Relaxed structures from a DFT study of S substituting for Ni at the metastable form of the coincidence interface of Si-terminated NiSi2(111) with O-terminated α-quartz SiO2(0001)

They can include metastable forms and reference structures, such as a clean host or a free molecule. Learned potentials proposed many of the starting structures, and made any amorphous part.

A periodic cell (Ni37O48Si94), relaxed in r2SCAN with the first 33 atoms held:
179
Lattice="9.52 3.2978 0 -7.616 6.5957 0 -0.1649 -0.3403 27.5244" pbc="T T T"
Si -4.725 6.438 22.574
Si 0.007 7.894 22.567
Si -1.216 3.281 22.749
Si 3.422 4.505 22.912
O 3.299 1.285 23.177
O 0.062 6.481 23.345
O -1.65 4.631 23.546
O 7.673 2.518 23.643
O -0.281 2.346 23.702
O 2.869 5.795 23.733
O -5.008 5.403 23.787
O 3.897 3.492 24.135
Si -0.904 5.771 24.498
Si 3.814 1.872 24.638
Si 0.181 2.374 25.287
Si 2.185 5.782 25.254
Si 0.182 8.958 25.283
Si -5.48 5.61 25.359
Si 5.989 5.664 25.499
Ni -1.783 7.681 25.869
Ni 2.107 1.283 26.104
Ni 4.049 4.513 26.11
Ni 0.314 4.602 26.08
Ni -1.708 1.211 26.214
Ni 2.094 7.889 26.163
Ni -3.618 4.494 26.277
Si 0.221 0.179 26.719
Si 5.904 3.304 26.705
Si 3.986 6.716 26.737
Si 2.149 3.438 26.804
Si -1.619 3.474 26.782
Si -3.626 6.698 26.785
Si 0.19 6.78 26.765
Si -1.547 8.138 0.684
Si 2.297 1.606 0.827
Si 4.201 4.828 0.816
Si 0.428 4.901 0.816
Si -1.511 1.6 0.893
Si -3.371 4.92 0.933
Si 2.29 8.199 0.865
Ni 6.113 3.725 1.6
Ni 0.37 7.106 1.646
Ni 4.216 7.051 1.606
Ni 0.39 0.513 1.669
Ni -1.463 3.8 1.686
Ni 2.31 3.79 1.699
Ni -3.419 7.114 1.684
Si 6.128 5.951 2.344
Si 0.416 2.695 2.428
Si 4.208 2.693 2.417
Si -5.326 5.981 2.361
Si -1.505 6.01 2.406
Si 2.283 6.001 2.372
Si 0.4 9.285 2.398
Si 6.117 3.763 3.921
Si 0.382 7.112 3.95
Si 4.2 7.08 3.928
Si 0.393 0.519 3.974
Si -1.489 3.807 3.976
Si 2.31 3.8 3.984
Si -3.41 7.116 3.972
Ni -5.324 5.99 4.697
Ni 2.277 6.014 4.713
Ni 6.12 5.955 4.66
Ni 0.41 2.715 4.786
Ni 4.219 2.713 4.774
Ni -1.51 6.016 4.756
Ni 0.409 9.299 4.759
Si -3.42 4.866 5.432
Si -1.502 1.605 5.515
Si 2.315 1.59 5.505
Si 0.391 4.923 5.535
Si 4.195 4.925 5.479
Si -1.495 8.213 5.542
Si 2.311 8.197 5.524
Si -5.312 6.009 7.048
Si 6.126 5.974 7.006
Si 0.413 2.727 7.109
Si 4.227 2.727 7.097
Si 2.263 6.03 7.058
Si -1.516 6.053 7.085
Si 0.423 9.299 7.102
Ni -3.416 4.86 7.692
Ni -1.475 1.604 7.829
Ni 2.337 1.621 7.815
Ni 4.185 4.956 7.765
Ni 2.33 8.203 7.849
Ni 0.361 4.952 7.865
Ni -1.488 8.247 7.882
Si 0.455 0.519 8.636
Si -1.541 3.821 8.6
Si 2.292 3.828 8.585
Si 6.092 3.859 8.621
Si -3.383 7.057 8.571
Si 0.399 7.18 8.696
Si 4.156 7.109 8.833
Si -3.535 4.853 10.016
Si 4.106 4.903 10.08
Si -1.448 1.608 10.17
Si 2.439 1.689 10.204
Si 0.266 5.061 10.246
Si 2.369 8.263 10.284
Si -1.595 8.363 10.434
Ni 2.134 3.992 10.832
Ni -3.32 6.953 10.787
Ni 0.528 0.553 10.9
Ni -1.645 3.821 10.873
Ni 6.074 4.042 10.862
Ni 0.389 7.299 10.957
Ni 4.092 2.721 11.469
Si 0.393 2.756 11.572
Si 2.272 6.16 11.65
Si 7.973 2.914 11.737
Si -1.417 6.078 11.793
Si -3.447 2.78 11.881
Ni -3.687 4.996 12.247
Si -5.138 6.794 12.245
Ni 4.086 5.123 12.293
Si -1.317 3.093 13.134
Si 3.319 2.124 13.489
Si 4.333 7.098 13.575
Si 8.014 4.097 13.797
Si -0.812 5.215 13.926
O 3.024 7.862 14.275
O 4.562 1.6 14.435
O 2.302 2.91 14.505
O 0.716 5.066 14.512
O -0.201 0.27 14.624
O 6.719 4.187 14.805
O 5.084 6.402 14.879
O -1.676 5.968 15.056
Si 2.218 8.792 15.334
Si 1.471 3.943 15.427
Si -2.563 7.198 15.608
Si 6.048 5.388 15.689
O 0.882 8.086 15.927
O -2.278 2.981 16.328
O 0.372 3.089 16.279
O -3.845 6.528 16.293
O 2.492 4.745 16.391
O -6.367 5.893 16.578
O -1.658 7.996 16.675
O 5.147 4.642 16.792
Si -0.95 3.188 17.23
Si -0.136 8.179 17.189
Si -4.966 6.082 17.342
Si 3.687 4.552 17.47
O -0.916 4.647 17.906
O 7.548 2.997 17.964
O -4.545 4.678 18.039
O 3.526 3.089 18.117
O 0.268 6.994 18.209
O -0.983 2.079 18.396
O -5.148 7.246 18.439
O 3.606 5.726 18.572
Si -0.334 5.711 18.974
Si 7.937 4.061 19.117
Si 2.996 1.986 19.167
Si 4.266 7.068 19.183
O 3.09 7.955 19.815
O 0.879 5.088 19.856
O -1.601 6.171 19.855
O -0.412 0.177 20.039
O 1.73 2.587 19.961
O 4.244 1.601 20.116
O 6.646 4.4 20.056
O -4.155 3.366 20.296
Si 1.126 3.806 20.824
Si 2.341 8.959 20.816
Si -2.449 7.096 20.858
Si 5.922 5.391 21.126
O -0.344 3.499 21.409
O 1.312 8.032 21.646
O -3.436 6.073 21.655
O -6.083 6.46 21.7
O -1.396 7.947 21.757
O 4.666 4.722 21.91
O 2.163 4.028 22.036
O -2.566 2.542 22.278

A periodic cell (Ni36O48SSi94), relaxed in r2SCAN with the first 33 atoms held:
179
Lattice="9.52 3.2978 0 -7.616 6.5957 0 -0.1649 -0.3403 27.5244" pbc="T T T"
Si -4.725 6.438 22.574
Si 0.007 7.894 22.567
Si -1.216 3.281 22.749
Si 3.422 4.505 22.912
O 3.299 1.285 23.177
O 0.062 6.481 23.345
O -1.65 4.631 23.546
O 7.673 2.518 23.643
O -0.281 2.346 23.702
O 2.869 5.795 23.733
O -5.008 5.403 23.787
O 3.897 3.492 24.135
Si -0.904 5.771 24.498
Si 3.814 1.872 24.638
Si 0.181 2.374 25.287
Si 2.185 5.782 25.254
Si 0.182 8.958 25.283
Si -5.48 5.61 25.359
Si 5.989 5.664 25.499
Ni -1.783 7.681 25.869
Ni 2.107 1.283 26.104
Ni 4.049 4.513 26.11
Ni 0.314 4.602 26.08
Ni -1.708 1.211 26.214
Ni 2.094 7.889 26.163
Ni -3.618 4.494 26.277
Si 0.221 0.179 26.719
Si 5.904 3.304 26.705
Si 3.986 6.716 26.737
Si 2.149 3.438 26.804
Si -1.619 3.474 26.782
Si -3.626 6.698 26.785
Si 0.19 6.78 26.765
Si -1.553 8.127 0.689
Si 2.291 1.589 0.825
Si 4.193 4.817 0.813
Si 0.418 4.878 0.814
Si -1.523 1.576 0.893
Si -3.38 4.9 0.933
Si 2.278 8.181 0.865
Ni 6.096 3.717 1.605
Ni 4.202 7.039 1.601
Ni 0.357 7.078 1.638
Ni 0.385 0.492 1.663
Ni -1.474 3.771 1.68
Ni 2.302 3.77 1.689
Ni -3.43 7.094 1.678
Si 6.112 5.942 2.347
Si 0.409 2.674 2.419
Si 4.194 2.67 2.411
Si -5.334 5.962 2.366
Si -1.522 5.982 2.399
Si 2.273 5.977 2.359
Si 0.386 9.261 2.371
Si 6.092 3.748 3.921
Si 0.362 7.062 3.939
Si 4.178 7.061 3.924
Si 0.377 0.489 3.968
Si -1.51 3.768 3.971
Si 2.3 3.762 3.974
Si -3.43 7.081 3.967
Ni -5.343 5.965 4.711
Ni -1.541 5.966 4.737
Ni 2.269 5.968 4.698
Ni 6.084 5.952 4.675
Ni 0.382 9.256 4.704
Ni 0.4 2.684 4.777
Ni 4.205 2.67 4.768
Si -1.526 1.563 5.451
Si 2.3 1.565 5.524
Si -3.442 4.853 5.48
Si 0.37 4.895 5.523
Si 4.173 4.875 5.472
Si -1.513 8.159 5.52
Si 2.277 8.153 5.486
Si 2.27 5.963 7.044
Si 6.072 5.951 7.01
Si 0.379 9.243 7.039
Si 0.399 2.697 7.097
Si 4.192 2.66 7.094
Si -5.342 5.974 7.06
Si -1.566 5.98 7.066
Ni -1.526 1.575 7.728
Ni -3.475 4.837 7.793
Ni 4.172 4.863 7.769
Ni 2.275 8.143 7.786
Ni -1.518 8.159 7.841
Ni 2.3 1.579 7.854
Ni 0.346 4.94 7.85
Si -1.554 3.754 8.527
Si 0.39 0.464 8.55
Si 2.261 3.786 8.628
Si 6.088 3.772 8.557
Si -3.42 7.044 8.635
Si 4.171 7.031 8.625
Si 0.356 7.139 8.859
Si -1.454 1.502 10.056
Si 4.191 4.732 10.132
Si 2.304 8.12 10.118
Si -3.462 4.775 10.188
Si 0.272 4.954 10.178
Si -1.563 8.178 10.27
Si 2.404 1.584 10.351
Ni 0.441 0.389 10.808
Ni -1.581 3.653 10.756
Ni 6.227 3.764 10.802
Ni 2.078 3.921 10.88
Ni -3.328 6.901 10.889
Ni 4.165 6.989 10.915
Ni 4.124 2.687 11.359
Si 0.343 2.598 11.564
Si -5.277 5.934 11.631
Si -1.392 5.921 11.616
Si 2.086 6.134 11.597
Si 6.075 5.881 11.721
Si 8.063 2.823 11.817
Ni 3.942 4.976 12.448
S 0.663 7.409 12.761
Si -1.459 3.033 13.072
Si 3.654 2.919 13.515
Si 8.143 4.073 13.81
Si -0.939 5.184 13.851
Si 3.968 6.361 14.07
O 2.238 2.93 14.377
O 4.602 1.94 14.454
O -0.048 0.169 14.566
O 0.51 4.969 14.616
O 3.088 7.621 14.582
O -1.839 6.13 14.797
O 6.902 4.12 14.906
O 5.302 6.407 14.989
Si 1.453 3.901 15.409
Si 2.247 8.742 15.424
Si -2.61 7.362 15.503
Si 6.223 5.314 15.777
O 0.881 8.107 15.996
O -3.909 6.691 16.181
O 2.584 4.741 16.25
O -2.135 2.933 16.409
O 0.522 3.004 16.402
O -6.374 5.92 16.662
O -1.661 7.981 16.657
O 5.221 4.583 16.801
Si -0.166 8.214 17.222
Si -0.821 3.162 17.318
Si -4.927 6.179 17.313
Si 3.725 4.595 17.416
O -0.799 4.658 17.908
O 7.516 3.053 17.961
O -4.452 4.797 18.034
O 3.514 3.191 18.154
O 0.243 7.062 18.278
O 2.506 0.734 18.415
O 3.63 5.861 18.403
O -0.923 2.094 18.513
Si -0.316 5.741 19.007
Si 4.32 7.139 19.122
Si 3.012 2.05 19.178
Si 7.942 4.059 19.155
O -1.628 6.154 19.846
O 3.136 7.972 19.808
O 0.895 5.14 19.908
O 1.731 2.622 19.966
O -0.423 0.128 20.052
O 4.262 1.639 20.114
O 6.646 4.382 20.083
O -4.131 3.351 20.228
Si 1.123 3.827 20.844
Si -2.453 7.106 20.848
Si 2.355 8.933 20.828
Si 5.917 5.403 21.118
O -0.35 3.506 21.406
O -3.446 6.084 21.638
O -6.088 6.46 21.708
O -1.385 7.944 21.739
O 1.33 8.002 21.658
O 4.648 4.75 21.892
O 2.155 4.014 22.061
O -2.577 2.562 22.271

A periodic cell (Ni36O48SSi94), relaxed in r2SCAN with the first 33 atoms held:
179
Lattice="9.52 3.2978 0 -7.616 6.5957 0 -0.1649 -0.3403 27.5244" pbc="T T T"
Si -4.725 6.438 22.574
Si 0.007 7.894 22.567
Si -1.216 3.281 22.749
Si 3.422 4.505 22.912
O 3.299 1.285 23.177
O 0.062 6.481 23.345
O -1.65 4.631 23.546
O 7.673 2.518 23.643
O -0.281 2.346 23.702
O 2.869 5.795 23.733
O -5.008 5.403 23.787
O 3.897 3.492 24.135
Si -0.904 5.771 24.498
Si 3.814 1.872 24.638
Si 0.181 2.374 25.287
Si 2.185 5.782 25.254
Si 0.182 8.958 25.283
Si -5.48 5.61 25.359
Si 5.989 5.664 25.499
Ni -1.783 7.681 25.869
Ni 2.107 1.283 26.104
Ni 4.049 4.513 26.11
Ni 0.314 4.602 26.08
Ni -1.708 1.211 26.214
Ni 2.094 7.889 26.163
Ni -3.618 4.494 26.277
Si 0.221 0.179 26.719
Si 5.904 3.304 26.705
Si 3.986 6.716 26.737
Si 2.149 3.438 26.804
Si -1.619 3.474 26.782
Si -3.626 6.698 26.785
Si 0.19 6.78 26.765
Si -1.515 8.12 0.688
Si 2.338 1.587 0.827
Si 4.241 4.803 0.813
Si 0.461 4.871 0.817
Si -1.468 1.567 0.894
Si -3.329 4.896 0.931
Si 2.328 8.162 0.866
Ni 6.157 3.704 1.608
Ni 4.265 7.02 1.605
Ni 0.409 7.067 1.649
Ni 0.442 0.475 1.657
Ni -1.427 3.763 1.681
Ni 2.355 3.767 1.702
Ni -3.376 7.089 1.686
Si 0.463 2.659 2.41
Si 4.256 2.665 2.422
Si -5.273 5.945 2.366
Si 6.174 5.923 2.364
Si -1.465 5.971 2.407
Si 2.335 5.974 2.373
Si 0.451 9.249 2.389
Si 6.194 3.718 3.929
Si 0.446 7.049 3.949
Si 4.288 7.026 3.931
Si 0.478 0.456 3.962
Si -1.421 3.75 3.972
Si 2.387 3.764 3.986
Si -3.341 7.072 3.973
Ni 0.492 2.654 4.745
Ni -5.232 5.922 4.708
Ni 6.206 5.907 4.705
Ni 2.366 5.982 4.725
Ni 0.497 9.232 4.737
Ni 4.295 2.669 4.782
Ni -1.456 5.951 4.755
Si -1.398 1.531 5.51
Si 2.39 1.526 5.495
Si -3.337 4.806 5.499
Si 0.474 4.862 5.485
Si 4.276 4.874 5.493
Si -1.41 8.151 5.52
Si 2.401 8.155 5.551
Si 0.519 2.645 7.066
Si 4.328 2.657 7.097
Si -5.184 5.917 7.059
Si -1.438 5.948 7.077
Si 6.233 5.884 7.053
Si 2.389 5.99 7.068
Si 0.535 9.212 7.081
Ni -1.341 1.499 7.822
Ni 2.429 1.522 7.795
Ni -3.314 4.752 7.819
Ni 0.484 4.894 7.774
Ni 4.278 4.883 7.805
Ni -1.387 8.142 7.841
Ni 2.458 8.163 7.908
Si 2.381 3.743 8.543
Si -3.267 6.993 8.544
Si -1.373 3.7 8.556
Si 6.213 3.756 8.555
Si 0.505 7.081 8.642
Si 0.62 0.449 8.822
Si 4.304 7.012 8.779
Si 2.62 1.583 10.142
Si 4.236 4.751 10.135
Si 0.453 4.941 10.126
Si -1.189 1.377 10.199
Si -3.262 4.679 10.217
Si 2.459 8.227 10.286
Si -1.476 8.208 10.378
Ni -1.305 3.616 10.794
Ni 2.222 3.763 10.785
Ni 6.252 3.904 10.762
Ni -3.239 6.824 10.769
Ni 0.559 7.174 10.916
Ni 4.32 7.081 11.231
Ni 4.285 2.614 11.423
Si -5.255 6.064 11.504
Si -1.298 5.92 11.629
Si 0.606 2.429 11.658
Si -3.239 2.643 11.724
Si 2.236 5.874 11.683
Si 7.963 2.735 11.753
Ni 4.106 4.866 12.418
S 1.324 0.693 12.907
Si -1.283 2.932 13.119
Si 3.749 2.96 13.642
Si 4.052 6.668 13.663
Si -0.923 5.136 13.834
Si 7.974 3.947 13.858
O 2.883 7.629 14.305
O 4.621 1.881 14.529
O 2.367 3.113 14.527
O 0.546 5.096 14.578
O 6.605 4.242 14.726
O -1.932 6.021 14.731
O 5.233 6.633 14.805
O 8.949 3.208 14.932
Si 2.406 8.703 15.443
Si 1.393 4.006 15.459
Si -2.344 7.37 15.524
Si 6.014 5.456 15.631
O -5.798 6.109 16.047
O 0.344 3.023 16.234
O -1.033 8.009 16.207
O -2.3 2.937 16.372
O 2.311 4.823 16.512
O 4.976 4.734 16.622
O 1.597 7.967 16.629
O -3.355 6.852 16.664
Si -0.946 3.17 17.224
Si -4.732 6.261 17.249
Si 0.138 8.181 17.305
Si 3.607 4.655 17.475
O -0.874 4.664 17.83
O 7.56 3.035 17.999
O -4.523 4.833 18.005
O 3.546 3.21 18.187
O 2.368 0.779 18.298
O -0.951 2.114 18.436
O 0.085 7.057 18.442
O 3.632 5.868 18.525
Si -0.363 5.635 19.022
Si 3.021 2.003 19.13
Si 4.273 7.214 19.144
Si 7.917 4.113 19.152
O 0.906 4.998 19.811
O 3.07 8.082 19.756
O 4.301 1.466 19.966
O 1.8 2.53 20.035
O 6.587 4.495 20.01
O -1.622 5.928 19.976
O -0.486 0.237 20.142
O -4.192 3.47 20.292
Si 1.145 3.759 20.839
Si -2.431 7.018 20.838
Si 2.319 9.002 20.836
Si 5.883 5.475 21.105
O -0.332 3.469 21.411
O -3.449 6.062 21.668
O -6.092 6.478 21.719
O -1.377 7.913 21.704
O 1.328 8.024 21.658
O 4.641 4.772 21.887
O 2.152 4.023 22.062
O -2.583 2.581 22.256

A periodic cell (Ni36O48SSi94), relaxed in r2SCAN with the first 33 atoms held:
179
Lattice="9.52 3.2978 0 -7.616 6.5957 0 -0.1649 -0.3403 27.5244" pbc="T T T"
Si -4.725 6.438 22.574
Si 0.007 7.894 22.567
Si -1.216 3.281 22.749
Si 3.422 4.505 22.912
O 3.299 1.285 23.177
O 0.062 6.481 23.345
O -1.65 4.631 23.546
O 7.673 2.518 23.643
O -0.281 2.346 23.702
O 2.869 5.795 23.733
O -5.008 5.403 23.787
O 3.897 3.492 24.135
Si -0.904 5.771 24.498
Si 3.814 1.872 24.638
Si 0.181 2.374 25.287
Si 2.185 5.782 25.254
Si 0.182 8.958 25.283
Si -5.48 5.61 25.359
Si 5.989 5.664 25.499
Ni -1.783 7.681 25.869
Ni 2.107 1.283 26.104
Ni 4.049 4.513 26.11
Ni 0.314 4.602 26.08
Ni -1.708 1.211 26.214
Ni 2.094 7.889 26.163
Ni -3.618 4.494 26.277
Si 0.221 0.179 26.719
Si 5.904 3.304 26.705
Si 3.986 6.716 26.737
Si 2.149 3.438 26.804
Si -1.619 3.474 26.782
Si -3.626 6.698 26.785
Si 0.19 6.78 26.765
Si -1.545 8.128 0.689
Si 2.298 1.591 0.824
Si 4.201 4.818 0.811
Si 0.422 4.881 0.81
Si -1.513 1.579 0.89
Si -3.375 4.901 0.93
Si 2.284 8.18 0.861
Ni 6.108 3.718 1.602
Ni 4.208 7.039 1.596
Ni 0.368 7.076 1.64
Ni 0.393 0.49 1.655
Ni -1.468 3.776 1.674
Ni 2.307 3.777 1.68
Ni -3.421 7.094 1.671
Si 6.12 5.944 2.338
Si 0.416 2.674 2.402
Si 4.201 2.673 2.394
Si -5.325 5.961 2.359
Si -1.514 5.984 2.395
Si 2.284 5.98 2.362
Si 0.398 9.261 2.369
Si 6.108 3.749 3.917
Si 0.38 7.06 3.941
Si 4.194 7.061 3.918
Si 0.389 0.477 3.959
Si -1.496 3.774 3.963
Si 2.307 3.769 3.962
Si -3.415 7.082 3.958
Ni 0.411 2.674 4.743
Ni 4.207 2.678 4.731
Ni -5.322 5.964 4.7
Ni -1.528 5.976 4.739
Ni 2.292 5.972 4.708
Ni 6.102 5.958 4.657
Ni 0.395 9.247 4.705
Si -1.517 1.561 5.44
Si 2.313 1.566 5.5
Si -3.426 4.847 5.47
Si 0.386 4.881 5.487
Si 4.206 4.872 5.467
Si -1.514 8.177 5.508
Si 2.299 8.162 5.486
Si 6.101 5.949 7.002
Si -5.31 5.969 7.046
Si 2.293 5.967 7.043
Si 0.399 9.244 7.047
Si 0.408 2.676 7.06
Si 4.205 2.666 7.057
Si -1.537 5.991 7.063
Ni -1.509 1.556 7.712
Ni 2.317 1.567 7.819
Ni -3.428 4.843 7.781
Ni 0.367 4.907 7.8
Ni 4.209 4.862 7.765
Ni 2.326 8.149 7.797
Ni -1.52 8.186 7.83
Si 0.403 0.478 8.549
Si -1.521 3.736 8.511
Si 2.271 3.777 8.558
Si -3.411 7.033 8.607
Si 4.207 7.038 8.616
Si 0.387 7.115 8.612
Si 6.084 3.762 8.766
Si -1.545 1.458 10.044
Si 4.108 4.785 10.095
Si -3.449 4.825 10.169
Si 0.28 4.944 10.155
Si -1.639 8.224 10.246
Si 2.35 8.15 10.182
Si 2.407 1.623 10.275
Ni 0.41 0.459 10.798
Ni -1.57 3.646 10.761
Ni 2.126 3.877 10.801
Ni -3.418 6.945 10.872
Ni 4.233 6.944 10.922
Ni 0.335 7.262 10.893
Ni 4.293 2.802 11.359
Si 0.382 2.645 11.516
Si -5.326 5.931 11.626
Si -1.467 5.947 11.649
Si 2.097 6.049 11.605
Si 6.119 5.947 11.743
Si 8.065 2.79 11.826
S 5.982 3.776 12.337
Ni 3.742 4.911 12.538
Si -1.404 3.028 13.091
Si 3.506 2.856 13.545
Si 8.259 4.055 13.89
Si -0.958 5.208 13.862
Si 3.899 6.314 14.094
O 2.088 2.874 14.394
O 4.476 1.939 14.522
O 0.088 0.182 14.632
O 0.509 5.055 14.614
O 2.992 7.573 14.555
O -1.863 6.157 14.805
O 5.267 6.357 14.964
O 7.097 4.18 15.076
Si 1.378 3.922 15.412
Si -2.665 7.355 15.535
Si 2.251 8.711 15.462
Si 6.223 5.332 15.813
O 0.821 8.145 15.948
O -3.942 6.643 16.211
O 2.547 4.71 16.254
O 0.404 3.051 16.38
O -2.263 3.056 16.507
O -6.374 5.772 16.739
O -1.703 7.98 16.676
O 5.194 4.543 16.768
Si -0.196 8.221 17.207
Si -0.897 3.203 17.353
Si 3.708 4.566 17.403
Si -4.934 6.133 17.364
O 7.489 3.048 17.964
O -0.817 4.679 17.968
O 3.499 3.163 18.142
O -4.414 4.782 18.099
O 0.26 7.067 18.244
O 2.475 0.718 18.432
O 3.641 5.839 18.387
O -0.96 2.092 18.509
Si -0.306 5.779 19.028
Si 4.339 7.095 19.142
Si 2.985 2.043 19.183
Si 7.95 4.038 19.155
O 0.901 5.178 19.934
O -1.612 6.218 19.855
O 3.159 7.912 19.851
O -0.371 0.101 19.99
O 1.705 2.643 19.951
O 4.229 1.649 20.134
O 6.681 4.325 20.13
O -4.102 3.291 20.224
Si 1.117 3.846 20.847
Si 2.369 8.917 20.82
Si -2.464 7.132 20.866
Si 5.936 5.36 21.136
O -0.358 3.518 21.403
O -3.445 6.084 21.638
O 1.314 8.013 21.642
O -6.087 6.456 21.704
O -1.402 7.964 21.767
O 4.654 4.727 21.898
O 2.156 4.012 22.058
O -2.572 2.546 22.288

A periodic cell (Ni36O48SSi94), relaxed in r2SCAN with the first 33 atoms held:
179
Lattice="9.52 3.2978 0 -7.616 6.5957 0 -0.1649 -0.3403 27.5244" pbc="T T T"
Si -4.725 6.438 22.574
Si 0.007 7.894 22.567
Si -1.216 3.281 22.749
Si 3.422 4.505 22.912
O 3.299 1.285 23.177
O 0.062 6.481 23.345
O -1.65 4.631 23.546
O 7.673 2.518 23.643
O -0.281 2.346 23.702
O 2.869 5.795 23.733
O -5.008 5.403 23.787
O 3.897 3.492 24.135
Si -0.904 5.771 24.498
Si 3.814 1.872 24.638
Si 0.181 2.374 25.287
Si 2.185 5.782 25.254
Si 0.182 8.958 25.283
Si -5.48 5.61 25.359
Si 5.989 5.664 25.499
Ni -1.783 7.681 25.869
Ni 2.107 1.283 26.104
Ni 4.049 4.513 26.11
Ni 0.314 4.602 26.08
Ni -1.708 1.211 26.214
Ni 2.094 7.889 26.163
Ni -3.618 4.494 26.277
Si 0.221 0.179 26.719
Si 5.904 3.304 26.705
Si 3.986 6.716 26.737
Si 2.149 3.438 26.804
Si -1.619 3.474 26.782
Si -3.626 6.698 26.785
Si 0.19 6.78 26.765
Si -1.528 8.13 0.691
Si 2.317 1.593 0.829
Si 4.222 4.813 0.816
Si 0.444 4.882 0.818
Si -1.489 1.581 0.896
Si -3.347 4.908 0.934
Si 2.309 8.178 0.866
Ni 6.136 3.717 1.613
Ni 4.242 7.037 1.596
Ni 0.392 7.081 1.65
Ni 0.417 0.488 1.666
Ni -1.443 3.777 1.686
Ni 2.332 3.774 1.7
Ni -3.398 7.102 1.687
Si 0.441 2.672 2.421
Si 4.233 2.679 2.426
Si 6.149 5.941 2.36
Si -5.298 5.959 2.366
Si -1.485 5.988 2.406
Si 2.315 5.983 2.369
Si 0.426 9.262 2.396
Si 6.158 3.747 3.935
Si 4.245 7.057 3.921
Si 0.433 0.478 3.974
Si -1.456 3.776 3.979
Si 2.35 3.77 3.987
Si -3.376 7.097 3.977
Si 0.42 7.068 3.952
Ni 6.151 5.947 4.69
Ni -5.279 5.957 4.706
Ni 2.34 5.983 4.71
Ni 0.446 2.672 4.773
Ni 4.262 2.695 4.785
Ni -1.488 5.98 4.753
Ni 0.451 9.251 4.755
Si -1.469 1.562 5.496
Si 2.36 1.559 5.506
Si -3.382 4.846 5.488
Si 0.438 4.892 5.488
Si 4.244 4.892 5.52
Si -1.457 8.173 5.543
Si 2.358 8.158 5.53
Si 6.163 5.948 7.035
Si 0.466 2.674 7.093
Si 4.284 2.696 7.112
Si -5.249 5.969 7.06
Si -1.474 5.995 7.079
Si 2.352 5.987 7.055
Si 0.478 9.233 7.097
Ni -1.46 1.54 7.8
Ni 2.395 1.574 7.811
Ni -3.374 4.837 7.803
Ni 0.44 4.921 7.786
Ni 4.256 4.912 7.842
Ni 2.403 8.15 7.872
Ni -1.437 8.175 7.876
Si -1.438 3.765 8.51
Si 0.495 0.474 8.59
Si 2.342 3.784 8.578
Si 6.14 3.777 8.641
Si -3.335 7.045 8.621
Si 0.471 7.111 8.677
Si 4.28 7.058 8.745
Si -1.397 1.503 10.138
Si 2.493 1.618 10.242
Si -3.331 4.822 10.172
Si 4.194 4.874 10.239
Si 0.43 4.973 10.162
Si 2.455 8.149 10.301
Si -1.454 8.204 10.349
Ni -1.393 3.739 10.727
Ni 0.553 0.471 10.83
Ni 2.23 3.882 10.802
Ni 6.178 3.84 10.899
Ni -3.271 6.912 10.867
Ni 0.546 7.159 10.946
Ni 4.348 7.091 11.162
Ni 4.148 2.609 11.523
Si 0.503 2.655 11.537
Si -3.252 2.723 11.608
Si -5.201 6.042 11.683
Si -1.32 5.981 11.677
Si 8.137 2.783 11.765
Si 2.357 5.918 11.843
Si -1.358 3.013 12.997
S 5.035 3.813 13.079
Si 3.948 6.783 13.451
Si 3.57 2.346 13.649
Si 8.186 4.085 13.817
Si -0.9 5.108 13.837
O 3.014 7.837 14.285
O 2.247 2.896 14.439
O 0.624 5.027 14.454
O 0.013 0.328 14.609
O 5.109 6.36 14.559
O -3.364 7.885 14.662
O 7.04 4.32 14.979
O -1.848 5.763 14.962
Si 1.372 3.904 15.375
Si 2.582 8.96 15.366
Si 6.041 5.47 15.579
Si -2.363 7.119 15.662
O -5.617 6.169 16.127
O -1.102 8.038 16.066
O 0.222 3.079 16.187
O -2.47 3.187 16.352
O 2.38 4.688 16.369
O 1.506 8.373 16.412
O 5.037 4.683 16.567
O -3.163 6.665 16.98
Si -1.073 3.139 17.188
Si 0.093 8.154 17.159
Si 3.647 4.566 17.38
Si -4.644 6.192 17.408
O 0.233 6.784 17.986
O 3.58 3.112 18.076
O -0.943 4.453 18.092
O -4.559 4.718 18.058
O -1.111 1.852 18.151
O 7.358 2.759 18.176
O 2.433 0.702 18.455
O 3.607 5.757 18.467
Si -0.367 5.669 18.974
Si 7.86 3.977 19.113
Si 2.998 2.049 19.152
Si 4.223 7.086 19.156
O -1.61 6.266 19.803
O 3.023 7.956 19.769
O 1.72 2.692 19.891
O 0.856 5.181 19.929
O -0.429 0.212 20.036
O 4.216 1.658 20.137
O 6.618 4.437 20.053
O -4.231 3.372 20.297
Si 1.117 3.854 20.831
Si -2.461 7.142 20.849
Si 2.326 8.976 20.799
Si 5.896 5.418 21.126
O -0.346 3.496 21.404
O -3.436 6.095 21.637
O 1.302 8.049 21.637
O -6.075 6.448 21.678
O -1.401 7.961 21.764
O 4.662 4.722 21.912
O 2.161 4.019 22.043
O -2.579 2.573 22.264
